Relaxed structures from a DFT study of Si substituting for Co at the coincidence interface of Si-terminated CoSi2(111) with N-terminated wurtzite AlN(000-1)

They can include metastable forms and reference structures, such as a clean host or a free molecule. Learned potentials proposed many of the starting structures, and made any amorphous part.

A periodic cell (Al52Co35N52Si73), relaxed in r2SCAN with the first 53 atoms held:
212
Lattice="11.2757 0 0 -5.6379 9.765 0 -1.1469 0.1713 22.6088" pbc="T T T"
Co 1.336 0.037 0.411
Co 5.09 0.062 0.425
Co 3.143 3.246 0.444
Co -0.554 3.274 0.433
Co -2.417 6.636 0.377
Co 5.113 6.554 0.401
Co 3.284 9.759 0.373
Co 6.971 3.286 0.582
Si -0.534 5.492 1.172
Si 3.195 5.456 1.185
Si 1.358 8.713 1.197
Si 5.07 2.213 1.343
Si 8.859 2.172 1.307
Si 6.989 5.485 1.274
Si 5.119 8.709 1.316
Si -2.42 8.757 1.317
Si 1.305 2.182 1.351
N 0.176 6.709 19.482
N 4.488 2.232 19.63
N 7.559 2.936 19.614
N -0.649 3.712 19.625
N 2.351 4.533 19.625
N 5.415 5.24 19.62
N -2.798 5.924 19.609
N 3.19 7.514 19.621
N -2.012 8.928 19.637
N 0.988 9.7 19.614
N 9.715 0.719 19.677
N 1.488 1.466 19.693
N -5.023 8.213 19.681
Al 6.229 1.706 20.177
Al 4.09 4 20.186
Al 7.144 4.7 20.184
Al -1.04 5.482 20.207
Al 1.856 6.281 20.202
Al -0.272 8.388 20.196
Al 3.259 0.918 20.273
Al -1.973 2.517 20.271
Al 1.117 3.248 20.291
Al 4.889 6.96 20.266
Al -3.301 7.631 20.295
Al 2.716 9.279 20.291
Al 0.179 0.21 20.4
Si 0.177 4.501 22.486
Si -5.459 7.832 22.547
Si 2.111 7.807 22.468
Si -1.71 7.852 22.473
Si -1.66 1.294 22.553
Si 2.057 1.276 22.568
Si 5.848 1.311 22.583
Si 3.943 4.515 22.59
Si -3.594 4.557 22.588
Co 0.189 6.721 22.59
Si 1.351 6.548 2.704
Si 5.09 6.542 2.746
Si -2.424 6.567 2.737
Si 5.084 0.032 2.776
Si -0.531 3.24 2.778
Si 3.193 3.242 2.803
Si 6.963 3.257 2.845
Si -4.309 9.781 2.792
Si 3.237 9.772 2.751
Co -0.505 5.458 3.409
Co 3.19 5.45 3.445
Co 6.967 5.476 3.51
Co 1.344 8.699 3.461
Co 1.32 2.148 3.645
Co 8.87 2.147 3.565
Co 5.072 2.161 3.623
Co -2.43 8.715 3.576
Co 5.09 8.694 3.587
Si -2.398 4.375 4.121
Si -0.532 7.609 4.247
Si 1.337 4.345 4.299
Si 5.072 4.375 4.258
Si -4.309 7.634 4.348
Si 3.199 7.601 4.321
Si -0.553 1.065 4.439
Si 6.981 1.069 4.353
Si 3.191 1.081 4.457
Si -0.491 5.417 5.706
Si 3.169 5.426 5.744
Si 8.868 2.079 5.83
Si 6.955 5.487 5.754
Si 1.339 8.67 5.775
Si 5.078 2.113 5.876
Si -2.427 8.694 5.857
Si 5.065 8.699 5.886
Si 1.314 2.071 5.956
Co -2.402 4.333 6.346
Co -0.505 7.547 6.521
Co 1.343 4.335 6.624
Co 5.075 4.395 6.56
Co 3.145 7.552 6.631
Co -4.304 7.655 6.718
Co 7.024 1.048 6.761
Co -0.625 1.016 6.88
Co 3.189 1.021 6.866
Si 7 3.282 7.016
Si -2.399 6.464 7.093
Si 3.216 3.229 7.229
Si -0.572 3.282 7.17
Si 5.051 6.545 7.174
Si -0.529 9.682 7.268
Si 1.272 6.469 7.436
Si 3.153 9.574 7.536
Si -4.345 9.77 7.716
Si -2.575 4.319 8.565
Si 5.251 3.789 8.717
Si -0.719 7.419 8.787
Si 1.651 4.307 8.872
Si 3.121 7.249 8.927
Si 6.892 0.572 8.998
Si -4.583 7.532 8.975
Si 10.436 0.693 9.146
Co 7.184 2.83 9.212
Co 5.05 5.956 9.328
Co -2.667 6.366 9.322
Co 3.378 2.663 9.435
Si -0.627 3.265 9.52
Co -0.969 9.627 9.452
Co 1.156 6.372 9.865
Si 6.98 4.964 10.211
Co 2.905 9.219 10.175
Co -4.776 9.648 10.236
Si 5.463 1.873 10.327
Si 8.811 1.931 10.372
Si 1.304 2.388 10.415
Si -0.913 5.493 10.385
Si 3.775 4.541 10.451
Si 4.869 7.866 10.513
Si -2.896 8.219 10.482
Si 0.58 8.475 10.51
Si 3.034 0.794 10.603
N 6.056 1.815 12.123
N 9.173 2.386 12.114
N 1.081 3.096 12.129
N 7.069 4.834 12.07
N 4.007 4.159 12.202
N -1.089 5.442 12.189
N 1.911 6.228 12.195
N 4.961 7.202 12.214
N -0.089 8.512 12.232
N 0.234 0.236 12.3
N -3.13 7.827 12.26
N 2.766 9.286 12.256
N 3.22 0.986 12.393
Al -0.706 3.629 12.648
Al 7.447 3.036 12.651
Al 5.353 5.402 12.711
Al -2.828 6.016 12.688
Al 3.143 7.532 12.749
Al 9.761 0.66 12.767
Al 4.415 2.356 12.837
Al 2.242 4.519 12.773
Al 0.245 6.721 12.759
Al -4.923 8.328 12.83
Al 1.092 9.859 12.801
Al 1.469 1.418 12.929
Al -1.829 9.032 12.873
N 7.527 3.008 14.576
N -0.689 3.695 14.57
N 5.375 5.283 14.618
N -2.857 5.986 14.599
N 9.738 0.732 14.675
N 4.495 2.293 14.706
N 2.312 4.473 14.663
N 0.169 6.742 14.66
N 3.211 7.506 14.667
N -4.98 8.245 14.714
N -1.943 9.007 14.73
N 1.046 9.805 14.683
N 1.486 1.482 14.777
Al -2.004 2.478 15.213
Al 7.11 4.756 15.211
Al -1.126 5.457 15.183
Al 1.917 6.247 15.221
Al 2.788 9.264 15.247
Al 0.179 0.224 15.306
Al 3.227 0.994 15.31
Al 6.239 1.778 15.262
Al 1.027 3.231 15.283
Al 4.064 4.041 15.262
Al 4.952 7.025 15.255
Al -3.258 7.731 15.27
Al -0.219 8.502 15.264
N -1.989 2.478 17.122
N 7.12 4.729 17.116
N -1.122 5.45 17.076
N 1.927 6.243 17.106
N -0.252 8.49 17.133
N 2.777 9.258 17.146
N 0.179 0.22 17.196
N 3.216 0.972 17.192
N 6.241 1.742 17.152
N 1.049 3.232 17.168
N 4.08 4.009 17.154
N 4.951 7.001 17.153
N -3.283 7.716 17.159
Al 0.178 6.719 17.631
Al 4.502 2.243 17.739
Al 7.561 2.974 17.721
Al -0.684 3.721 17.73
Al 2.338 4.508 17.732
Al 5.395 5.255 17.727
Al -2.831 5.963 17.714
Al 3.208 7.506 17.723
Al -1.989 8.968 17.743
Al 1.038 9.734 17.724
Al 9.72 0.726 17.769
Al 1.475 1.473 17.786
Al -5.017 8.235 17.777

A periodic cell (Al52Co35N52Si73), relaxed in r2SCAN with the first 53 atoms held:
212
Lattice="11.2757 0 0 -5.6379 9.765 0 -1.1469 0.1713 22.6088" pbc="T T T"
Co 1.336 0.037 0.411
Co 5.09 0.062 0.425
Co 3.143 3.246 0.444
Co -0.554 3.274 0.433
Co -2.417 6.636 0.377
Co 5.113 6.554 0.401
Co 3.284 9.759 0.373
Co 6.971 3.286 0.582
Si -0.534 5.492 1.172
Si 3.195 5.456 1.185
Si 1.358 8.713 1.197
Si 5.07 2.213 1.343
Si 8.859 2.172 1.307
Si 6.989 5.485 1.274
Si 5.119 8.709 1.316
Si -2.42 8.757 1.317
Si 1.305 2.182 1.351
N 0.176 6.709 19.482
N 4.488 2.232 19.63
N 7.559 2.936 19.614
N -0.649 3.712 19.625
N 2.351 4.533 19.625
N 5.415 5.24 19.62
N -2.798 5.924 19.609
N 3.19 7.514 19.621
N -2.012 8.928 19.637
N 0.988 9.7 19.614
N 9.715 0.719 19.677
N 1.488 1.466 19.693
N -5.023 8.213 19.681
Al 6.229 1.706 20.177
Al 4.09 4 20.186
Al 7.144 4.7 20.184
Al -1.04 5.482 20.207
Al 1.856 6.281 20.202
Al -0.272 8.388 20.196
Al 3.259 0.918 20.273
Al -1.973 2.517 20.271
Al 1.117 3.248 20.291
Al 4.889 6.96 20.266
Al -3.301 7.631 20.295
Al 2.716 9.279 20.291
Al 0.179 0.21 20.4
Si 0.177 4.501 22.486
Si -5.459 7.832 22.547
Si 2.111 7.807 22.468
Si -1.71 7.852 22.473
Si -1.66 1.294 22.553
Si 2.057 1.276 22.568
Si 5.848 1.311 22.583
Si 3.943 4.515 22.59
Si -3.594 4.557 22.588
Co 0.189 6.721 22.59
Si 8.874 0.028 2.743
Si -2.423 6.585 2.749
Si 1.349 6.562 2.704
Si 1.336 0.041 2.785
Si 5.09 0.049 2.77
Si -0.528 3.266 2.773
Si 3.201 3.269 2.794
Si 6.97 3.275 2.845
Si 5.097 6.567 2.751
Co -0.506 5.478 3.423
Co 3.196 5.472 3.446
Co 6.966 5.49 3.517
Co 1.342 8.716 3.46
Co 5.077 2.181 3.637
Co 8.878 2.167 3.563
Co 5.098 8.737 3.588
Co -2.427 8.751 3.591
Co 1.333 2.179 3.655
Si -2.401 4.389 4.148
Si 6.997 1.091 4.347
Si 1.336 4.382 4.3
Si 5.079 4.4 4.271
Si -0.536 7.641 4.255
Si 3.209 7.637 4.295
Si -4.308 7.657 4.337
Si -0.543 1.106 4.429
Si 3.201 1.118 4.435
Si -0.496 5.504 5.718
Si 3.187 5.499 5.724
Si 8.884 2.15 5.818
Si 6.946 5.529 5.765
Si 1.357 8.701 5.767
Si 5.108 2.145 5.893
Si -2.454 8.771 5.89
Si 5.077 8.778 5.889
Si 1.327 2.121 5.956
Co -2.418 4.42 6.376
Co -0.524 7.646 6.537
Co 1.356 4.404 6.649
Co 5.072 4.4 6.603
Co 3.177 7.607 6.593
Co -4.324 7.705 6.684
Co 7.064 1.079 6.757
Co -0.582 1.127 6.942
Co 3.188 1.104 7.049
Si 7.038 3.325 7.053
Si -0.583 3.383 7.087
Si 3.194 3.365 7.144
Si -2.418 6.535 7.11
Si 5.06 6.571 7.15
Si -0.497 9.739 7.285
Si 1.263 6.565 7.423
Si 3.217 9.612 7.531
Si -4.376 9.743 7.759
Si -2.388 4.202 8.679
Si 5.336 3.796 8.767
Si -0.776 7.497 8.824
Si 6.977 0.542 8.938
Si 3.159 7.222 8.86
Si -4.584 7.412 8.929
Si 1.37 4.473 8.987
Si 3.584 2.102 9.121
Si -0.825 0.755 9.211
Co 7.204 2.794 9.233
Co -0.474 3.14 9.271
Co 5.007 5.877 9.28
Co -2.625 6.307 9.324
Co -1.067 9.805 9.477
Co 1.157 6.607 9.83
Co 2.818 9.071 10.138
Si 7.03 4.948 10.181
Si -0.784 5.346 10.247
Si 9.017 2.246 10.338
Si 3.542 4.495 10.262
Co -4.847 9.469 10.251
Si 5.746 1.762 10.443
Si 1.119 2.322 10.431
Si 4.854 7.766 10.498
Si -2.945 8.086 10.501
Si 0.466 8.593 10.537
Si 2.782 0.63 10.671
N 3.962 4.038 12.042
N 7.065 4.785 12.044
N 9.195 2.402 12.13
N 1.077 3.029 12.14
N -1.046 5.381 12.088
N 6.094 1.759 12.2
N 1.92 6.195 12.19
N 4.941 7.12 12.2
N 2.758 9.25 12.245
N 0.212 0.179 12.316
N -3.129 7.757 12.281
N -0.121 8.511 12.262
N 3.177 0.944 12.376
Al 5.314 5.309 12.629
Al 9.739 0.637 12.744
Al 7.474 3.01 12.675
Al -0.685 3.611 12.656
Al 2.247 4.47 12.733
Al -2.799 5.944 12.652
Al 0.242 6.687 12.711
Al 3.138 7.498 12.74
Al 4.392 2.302 12.814
Al -4.949 8.258 12.817
Al -1.851 8.99 12.887
Al 1.111 9.798 12.854
Al 1.436 1.373 12.959
N 7.529 2.978 14.587
N -0.684 3.676 14.574
N 2.316 4.438 14.633
N 5.356 5.227 14.563
N -2.85 5.942 14.575
N 0.159 6.713 14.631
N 9.73 0.71 14.665
N 4.484 2.253 14.684
N 3.208 7.479 14.661
N -4.99 8.201 14.705
N -1.956 8.981 14.736
N 1.047 9.769 14.714
N 1.475 1.447 14.794
Al -2 2.454 15.216
Al 4.058 4.004 15.25
Al 7.1 4.729 15.192
Al -1.125 5.433 15.183
Al 1.91 6.217 15.196
Al 4.942 6.976 15.232
Al 0.165 0.183 15.304
Al 3.218 0.964 15.319
Al 6.234 1.751 15.262
Al 1.029 3.207 15.281
Al -3.266 7.691 15.257
Al -0.228 8.467 15.264
Al 2.794 9.234 15.256
N -1.989 2.462 17.123
N 4.078 3.989 17.144
N 7.114 4.716 17.103
N -1.124 5.436 17.075
N 1.923 6.224 17.09
N 4.947 6.975 17.138
N -0.257 8.47 17.132
N 0.174 0.199 17.194
N 3.214 0.955 17.196
N 6.236 1.728 17.151
N 1.05 3.217 17.166
N -3.287 7.696 17.15
N 2.779 9.24 17.151
Al 0.178 6.703 17.631
Al 4.499 2.228 17.742
Al 7.558 2.962 17.718
Al -0.684 3.708 17.73
Al 2.337 4.495 17.73
Al 5.392 5.237 17.725
Al -2.835 5.948 17.712
Al 3.206 7.486 17.717
Al -1.994 8.95 17.742
Al 1.035 9.718 17.721
Al 9.719 0.711 17.773
Al 1.471 1.457 17.785
Al -5.022 8.213 17.772

A periodic cell (Al52Co35N52Si73), relaxed in r2SCAN with the first 53 atoms held:
212
Lattice="11.2757 0 0 -5.6379 9.765 0 -1.1469 0.1713 22.6088" pbc="T T T"
Co 1.336 0.037 0.411
Co 5.09 0.062 0.425
Co 3.143 3.246 0.444
Co -0.554 3.274 0.433
Co -2.417 6.636 0.377
Co 5.113 6.554 0.401
Co 3.284 9.759 0.373
Co 6.971 3.286 0.582
Si -0.534 5.492 1.172
Si 3.195 5.456 1.185
Si 1.358 8.713 1.197
Si 5.07 2.213 1.343
Si 8.859 2.172 1.307
Si 6.989 5.485 1.274
Si 5.119 8.709 1.316
Si -2.42 8.757 1.317
Si 1.305 2.182 1.351
N 0.176 6.709 19.482
N 4.488 2.232 19.63
N 7.559 2.936 19.614
N -0.649 3.712 19.625
N 2.351 4.533 19.625
N 5.415 5.24 19.62
N -2.798 5.924 19.609
N 3.19 7.514 19.621
N -2.012 8.928 19.637
N 0.988 9.7 19.614
N 9.715 0.719 19.677
N 1.488 1.466 19.693
N -5.023 8.213 19.681
Al 6.229 1.706 20.177
Al 4.09 4 20.186
Al 7.144 4.7 20.184
Al -1.04 5.482 20.207
Al 1.856 6.281 20.202
Al -0.272 8.388 20.196
Al 3.259 0.918 20.273
Al -1.973 2.517 20.271
Al 1.117 3.248 20.291
Al 4.889 6.96 20.266
Al -3.301 7.631 20.295
Al 2.716 9.279 20.291
Al 0.179 0.21 20.4
Si 0.177 4.501 22.486
Si -5.459 7.832 22.547
Si 2.111 7.807 22.468
Si -1.71 7.852 22.473
Si -1.66 1.294 22.553
Si 2.057 1.276 22.568
Si 5.848 1.311 22.583
Si 3.943 4.515 22.59
Si -3.594 4.557 22.588
Co 0.189 6.721 22.59
Si 1.355 6.539 2.704
Si -2.424 6.567 2.739
Si 5.088 0.031 2.775
Si -0.533 3.246 2.774
Si 3.198 3.248 2.801
Si 6.96 3.258 2.849
Si 5.096 6.554 2.751
Si -4.301 9.783 2.793
Si 3.228 9.773 2.75
Co -0.51 5.46 3.413
Co 3.21 5.455 3.454
Co 6.965 5.478 3.512
Co 1.339 8.683 3.456
Co 1.324 2.154 3.632
Co 5.069 2.164 3.623
Co 8.867 2.15 3.57
Co -2.42 8.713 3.581
Co 5.087 8.715 3.594
Si -2.403 4.375 4.134
Si 6.977 1.061 4.344
Si 1.344 4.357 4.279
Si 5.084 4.369 4.28
Si -4.31 7.635 4.335
Si -0.534 7.608 4.281
Si 3.205 7.608 4.324
Si -0.548 1.085 4.428
Si 3.192 1.081 4.455
Si -0.512 5.424 5.698
Si 8.857 2.078 5.843
Si 3.214 5.43 5.751
Si 6.951 5.489 5.76
Si 1.339 8.634 5.766
Si 1.329 2.096 5.928
Si 5.083 2.106 5.883
Si -2.421 8.681 5.86
Si 5.069 8.734 5.899
Co -2.436 4.333 6.366
Co 1.362 4.366 6.58
Co 5.116 4.358 6.607
Co -0.495 7.525 6.594
Co 3.167 7.575 6.639
Co 7.008 0.991 6.699
Co -4.317 7.659 6.68
Co 3.178 1.021 6.868
Co -0.59 1.081 6.913
Si 7.02 3.229 7.107
Si -0.553 3.337 7.102
Si -2.429 6.469 7.119
Si 3.189 3.236 7.238
Si 5.058 6.54 7.173
Si -0.54 9.69 7.243
Si 1.333 6.449 7.455
Si 3.178 9.615 7.565
Si -4.339 9.749 7.703
Si -2.33 4.323 8.596
Si 5.091 3.863 8.783
Si 6.835 0.491 8.948
Si 1.41 4.218 8.87
Si -0.622 7.304 8.852
Si 3.188 7.28 8.916
Si -4.517 7.505 8.94
Si -0.747 0.772 9.152
Co -0.59 3.13 9.315
Co 5.087 5.989 9.333
Co 3.362 2.639 9.418
Co -2.569 6.342 9.358
Co -0.995 9.519 9.439
Si 7.2 2.873 9.465
Co 1.433 6.252 10.078
Co 2.928 9.266 10.136
Si 5.318 1.734 10.302
Si 6.996 5.144 10.251
Si -0.747 5.27 10.309
Co -4.775 9.563 10.257
Si 1.173 2.364 10.411
Si 3.477 4.706 10.351
Si 9.086 2.077 10.459
Si 4.914 7.885 10.514
Si -2.88 8.182 10.503
Si 0.647 8.413 10.516
Si 2.956 0.774 10.573
N 6.05 1.809 12.064
N 3.956 4.183 12.12
N 7.065 4.852 12.086
N -1.044 5.395 12.131
N 9.202 2.403 12.21
N 1.08 3.071 12.154
N 1.9 6.233 12.213
N 4.948 7.201 12.21
N -0.074 8.499 12.215
N 2.774 9.292 12.245
N 0.236 0.221 12.313
N -3.112 7.807 12.277
N 3.215 0.974 12.368
Al 7.443 3.035 12.651
Al -0.674 3.618 12.692
Al 5.314 5.388 12.675
Al -2.786 5.993 12.674
Al 9.767 0.645 12.795
Al 4.389 2.384 12.775
Al 2.235 4.502 12.777
Al 0.226 6.707 12.763
Al 3.143 7.541 12.754
Al -4.917 8.308 12.831
Al 1.098 9.859 12.784
Al 1.477 1.405 12.935
Al -1.819 9.034 12.861
N 7.518 3.004 14.572
N -0.682 3.695 14.601
N 5.364 5.276 14.596
N -2.84 5.974 14.591
N 9.741 0.723 14.693
N 4.492 2.296 14.662
N 2.308 4.472 14.665
N 0.164 6.737 14.659
N 3.205 7.504 14.666
N -4.977 8.233 14.715
N -1.937 9.006 14.72
N 1.045 9.806 14.669
N 1.489 1.473 14.783
Al 6.229 1.779 15.249
Al -2.007 2.474 15.215
Al 7.105 4.757 15.195
Al -1.123 5.451 15.201
Al 1.914 6.243 15.224
Al 4.95 7.016 15.248
Al 0.185 0.213 15.312
Al 3.234 0.994 15.298
Al 1.033 3.223 15.292
Al 4.063 4.037 15.25
Al -3.249 7.724 15.26
Al -0.218 8.502 15.259
Al 2.783 9.262 15.252
N 6.237 1.74 17.143
N -1.992 2.475 17.124
N 4.081 4.004 17.146
N 7.119 4.729 17.107
N -1.121 5.45 17.087
N 1.927 6.241 17.107
N 4.949 6.997 17.148
N -0.251 8.489 17.129
N 2.774 9.255 17.148
N 0.18 0.216 17.2
N 3.22 0.971 17.184
N 1.052 3.227 17.174
N -3.28 7.713 17.153
Al 0.179 6.72 17.634
Al 4.502 2.242 17.739
Al 7.558 2.974 17.717
Al -0.684 3.717 17.731
Al 2.34 4.505 17.732
Al 5.394 5.251 17.724
Al -2.833 5.962 17.714
Al 3.208 7.503 17.723
Al -1.988 8.967 17.74
Al 1.035 9.734 17.724
Al 9.72 0.724 17.769
Al 1.479 1.469 17.786
Al -5.016 8.23 17.775

A slab (Al52Co35N52Si73, net moment 4 μB), relaxed in r2SCAN with the first 53 atoms held:
212
Lattice="11.2757 0 0 -5.6379 9.765 0 0 0 33.66" pbc="T T F"
N 0.176 6.709 13.651
N 9.715 0.719 13.846
N 4.488 2.232 13.799
N 7.559 2.936 13.782
N -0.649 3.712 13.794
N 2.351 4.533 13.793
N 5.415 5.24 13.789
N -2.798 5.924 13.778
N 3.19 7.514 13.79
N 6.253 8.213 13.85
N -2.012 8.928 13.806
N 0.988 9.7 13.783
N 1.488 1.466 13.862
Al 6.229 1.706 14.346
Al 3.259 0.918 14.441
Al 9.303 2.517 14.44
Al 4.09 4 14.354
Al 7.144 4.7 14.353
Al -1.04 5.482 14.376
Al 1.856 6.281 14.371
Al 4.889 6.96 14.434
Al -0.272 8.388 14.364
Al 1.117 3.248 14.46
Al -3.301 7.631 14.463
Al 2.716 9.279 14.459
Al 0.179 0.21 14.569
Si 2.111 7.807 16.637
Si -1.71 7.852 16.642
Si 2.057 1.276 16.737
Si 9.616 1.294 16.721
Si 0.177 4.501 16.654
Si 5.817 7.832 16.716
Si 5.848 1.311 16.752
Si 3.943 4.515 16.758
Si 7.682 4.557 16.756
Co 0.189 6.721 16.759
Co 0.189 0.208 17.189
Co 3.943 0.233 17.203
Co 7.775 0.165 17.151
Co -1.701 3.445 17.211
Co 1.996 3.418 17.222
Co 3.966 6.725 17.178
Co -3.564 6.808 17.154
Co 5.824 3.458 17.36
Si -1.681 5.663 17.95
Si 2.048 5.628 17.963
Si 0.211 8.884 17.974
Si 7.712 2.344 18.084
Si 0.158 2.354 18.128
Si 3.924 2.384 18.12
Si 5.842 5.656 18.052
Si -3.567 8.929 18.094
Si 3.972 8.88 18.094
Si -3.725 9.479 5.786
N 0.38 0.152 6.36
N 3.064 0.82 6.365
N -3.338 7.927 6.359
N 9.31 2.467 6.517
N 1.011 3.271 6.529
N 4.047 3.908 6.512
N -1.155 5.526 6.535
N 4.925 6.913 6.516
N -0.189 8.476 6.527
N 2.854 9.226 6.534
N 6.237 1.689 6.586
N 7.101 4.74 6.583
N 1.919 6.221 6.632
Al 9.744 0.733 6.844
Al 4.455 2.206 6.867
Al 7.607 2.949 6.934
Al -0.705 3.77 6.868
Al 2.348 4.421 6.915
Al 5.282 5.186 6.908
Al -2.845 6.031 6.857
Al 0.147 6.741 6.917
Al 3.263 7.487 6.922
Al 1.117 9.659 6.915
Al 1.407 1.663 7.095
Al 6.098 8.078 7.091
Al -1.784 8.929 7.087
N 9.794 0.703 8.827
N 4.486 2.145 8.832
N -2.906 6.021 8.814
N 1.482 1.46 8.941
N 7.539 2.967 8.875
N -0.703 3.724 8.888
N 2.348 4.476 8.901
N 5.388 5.191 8.898
N 0.195 6.72 8.902
N 3.212 7.473 8.899
N 6.247 8.229 8.938
N -1.999 8.968 8.932
N 1.079 9.753 8.888
Al -1.14 5.475 9.319
Al 6.24 1.71 9.402
Al 9.304 2.454 9.353
Al 1.027 3.256 9.409
Al 4.076 3.94 9.353
Al 7.114 4.724 9.399
Al 1.924 6.221 9.405
Al 4.928 6.938 9.414
Al -0.212 8.479 9.383
Al 2.817 9.241 9.364
Al 0.183 0.213 9.484
Al 3.206 0.949 9.476
Al -3.304 7.723 9.467
N 6.235 1.718 11.337
N 9.294 2.449 11.318
N 1.057 3.215 11.35
N 4.086 3.957 11.325
N 7.133 4.714 11.332
N -1.136 5.46 11.272
N 1.929 6.23 11.32
N -0.263 8.484 11.305
N 2.79 9.249 11.323
N 0.183 0.209 11.391
N 3.205 0.952 11.38
N 4.948 6.975 11.351
N -3.301 7.71 11.366
Al 7.564 2.952 11.848
Al -0.685 3.719 11.838
Al 0.174 6.713 11.763
Al 1.041 9.718 11.846
Al 9.718 0.717 11.91
Al 1.474 1.472 11.927
Al 4.505 2.218 11.88
Al 2.351 4.486 11.853
Al 5.391 5.218 11.85
Al -2.834 5.953 11.866
Al 3.207 7.495 11.853
Al 6.243 8.217 11.922
Al -1.989 8.954 11.882
Si 7.718 0.2 19.549
Si -3.571 6.739 19.54
Si 0.188 6.721 19.489
Si 3.953 6.723 19.547
Si 0.187 0.207 19.573
Si 3.94 0.215 19.567
Si -1.695 3.456 19.565
Si 2.05 3.455 19.578
Si 5.825 3.465 19.638
Co -1.669 5.65 20.224
Co 2.047 5.651 20.233
Co 0.192 8.866 20.235
Co 7.721 2.359 20.349
Co 5.833 5.66 20.332
Co -3.57 8.895 20.34
Co 3.948 8.886 20.337
Co 0.18 2.372 20.362
Co 3.928 2.372 20.371
Si 2.061 1.291 21.141
Si 5.828 1.271 21.077
Si 9.586 1.284 21.137
Si 0.186 4.557 21.083
Si 3.933 4.569 21.069
Si 7.726 4.56 21.063
Si -1.686 7.803 21.083
Si 2.066 7.801 21.086
Si 5.829 7.811 21.125
Si 0.189 2.385 22.646
Si -1.679 5.643 22.565
Si 2.06 5.643 22.572
Si 5.829 5.659 22.642
Si -3.56 8.888 22.632
Si 0.193 8.878 22.573
Si 3.945 8.885 22.63
Si 3.928 2.367 22.669
Si 7.728 2.365 22.654
Co 5.828 1.274 23.369
Co 0.191 4.561 23.373
Co 3.933 4.563 23.362
Co 7.725 4.558 23.355
Co -1.679 7.8 23.373
Co 2.063 7.801 23.375
Co 5.83 7.832 23.439
Co 2.042 1.279 23.456
Co 9.61 1.275 23.45
Si 5.83 3.467 24.116
Si 0.19 0.206 24.195
Si 3.962 0.199 24.159
Si 7.693 0.198 24.159
Si -1.688 3.48 24.151
Si 2.069 3.484 24.157
Si -3.552 6.712 24.151
Si 0.192 6.721 24.151
Si 3.937 6.714 24.153
Si 2.041 1.276 25.731
Si 5.83 1.273 25.673
Si 9.618 1.277 25.727
Si 0.191 4.575 25.668
Si 3.931 4.563 25.668
Si 7.727 4.562 25.662
Si -1.665 7.793 25.667
Si 2.05 7.795 25.669
Si 5.832 7.839 25.716
Co 5.83 3.467 26.396
Co 0.193 6.72 26.437
Co 3.926 0.23 26.458
Co 7.735 0.232 26.46
Co -1.692 3.435 26.45
Co 2.075 3.433 26.456
Co -3.597 6.734 26.452
Co 3.985 6.736 26.453
Si 3.999 2.409 27.071
Si 7.662 2.41 27.071
Si 0.189 2.526 27.112
Si -1.697 5.631 27.099
Si 2.082 5.632 27.101
Si 5.832 5.58 27.07
Si -3.437 8.815 27.116
Si 3.818 8.815 27.122
Si 0.193 8.898 27.105
